Relaxed surfaces of Zr9C2N4 (P-3c1)

Miller indices refer to the conventional cell with roughly a = 5.7 Å, c = 15.9 Å. A slab's termination, or an adsorbate's site, needn't be the most stable one. Unless it was free, the lattice is the bulk crystal's, which may come from another functional.

A (10-14) slab (16 C, 32 N and 72 Zr atoms, net moment 2 μB), relaxed in r2SCAN with the first 42 atoms held:
120
Lattice="5.6834 0 0 0 25.2769 0 0 0 26.3674" pbc="T T F"
Zr 3.773 2.367 11.607
Zr 1.909 6.603 11.584
Zr 3.744 10.806 11.6
Zr 1.911 15.006 11.607
Zr 3.774 19.242 11.584
Zr 1.939 23.445 11.6
N 2.842 0.284 11.68
C 2.842 4.515 11.703
N 2.842 8.72 11.693
N 2.842 12.923 11.68
C 2.842 17.154 11.703
N 2.842 21.358 11.693
N 0 3.129 12.597
N 0 7.332 12.585
C 0 11.536 12.575
N 0 15.767 12.597
N 0 19.97 12.585
C 0 24.175 12.575
Zr 0.931 1.045 12.671
Zr 4.781 5.245 12.678
Zr 0.933 9.448 12.694
Zr 4.752 13.684 12.671
Zr 0.902 17.883 12.678
Zr 4.751 22.087 12.694
Zr 1.835 3.987 13.691
Zr 3.848 8.231 13.674
Zr 1.862 12.428 13.682
Zr 3.848 16.625 13.691
Zr 1.835 20.869 13.674
Zr 3.822 25.067 13.682
Zr 4.751 2.77 14.671
Zr 0.902 6.973 14.687
Zr 4.752 11.172 14.693
Zr 0.933 15.408 14.671
Zr 4.781 19.611 14.687
Zr 0.931 23.811 14.693
C 0 0.681 14.79
N 0 4.886 14.78
N 0 9.089 14.767
C 0 13.32 14.79
N 0 17.525 14.78
N 0 21.727 14.767
Zr 1.754 3.385 7.68
Zr 3.843 7.594 7.702
Zr 1.761 11.759 7.735
Zr 3.93 16.024 7.68
Zr 1.84 20.232 7.702
Zr 3.923 24.398 7.735
C 0 8.29 8.482
N 0.016 12.498 8.547
C 0 20.928 8.482
N 5.668 25.136 8.547
Zr 4.801 2.008 8.641
N 0.014 4.076 8.554
Zr 0.882 14.646 8.641
N 5.669 16.715 8.554
Zr 0.909 6.223 8.681
Zr 4.763 10.435 8.655
Zr 4.775 18.862 8.681
Zr 0.92 23.074 8.655
C 2.838 2.741 9.428
C 2.845 15.38 9.428
N 2.831 6.968 9.47
N 2.83 11.17 9.463
N 2.852 19.606 9.47
N 2.853 23.808 9.463
Zr 1.92 0.65 9.565
Zr 3.77 4.884 9.562
Zr 1.925 9.101 9.575
Zr 3.763 13.289 9.565
Zr 1.914 17.522 9.562
Zr 3.758 21.74 9.575
Zr 1.016 12.055 10.648
Zr 4.668 24.694 10.648
Zr 0.994 3.619 10.66
Zr 4.664 7.821 10.656
Zr 4.69 16.257 10.66
Zr 1.019 20.459 10.656
Zr 1.912 1.442 15.732
N 2.887 3.533 15.687
Zr 3.79 5.644 15.734
C 2.809 7.745 15.658
Zr 1.882 9.865 15.739
N 2.864 11.956 15.686
Zr 3.772 14.08 15.732
N 2.796 16.171 15.687
Zr 1.893 18.283 15.734
C 2.875 20.383 15.658
Zr 3.802 22.504 15.739
N 2.82 24.594 15.686
Zr 4.629 0.16 16.804
Zr 1.055 4.431 16.79
Zr 4.648 8.6 16.791
Zr 1.055 12.799 16.804
Zr 4.628 17.07 16.79
Zr 1.035 21.238 16.791
Zr 1.963 7.342 17.743
Zr 3.735 11.598 17.726
Zr 3.721 19.981 17.743
Zr 1.948 24.236 17.726
Zr 3.64 3.155 17.769
Zr 2.043 15.793 17.769
N 2.723 1.08 17.92
N 2.938 5.3 17.884
N 2.96 13.719 17.92
N 2.745 17.938 17.884
C 2.749 9.534 17.964
C 2.934 22.172 17.964
Zr 0.786 1.708 18.637
C 5.537 3.834 18.615
N 0.149 8 18.649
N 5.565 12.216 18.619
Zr 4.897 14.346 18.637
C 0.146 16.472 18.615
N 5.535 20.639 18.649
N 0.118 24.854 18.619
Zr 4.82 5.975 18.664
Zr 0.776 10.099 18.704
Zr 0.863 18.613 18.664
Zr 4.908 22.737 18.704
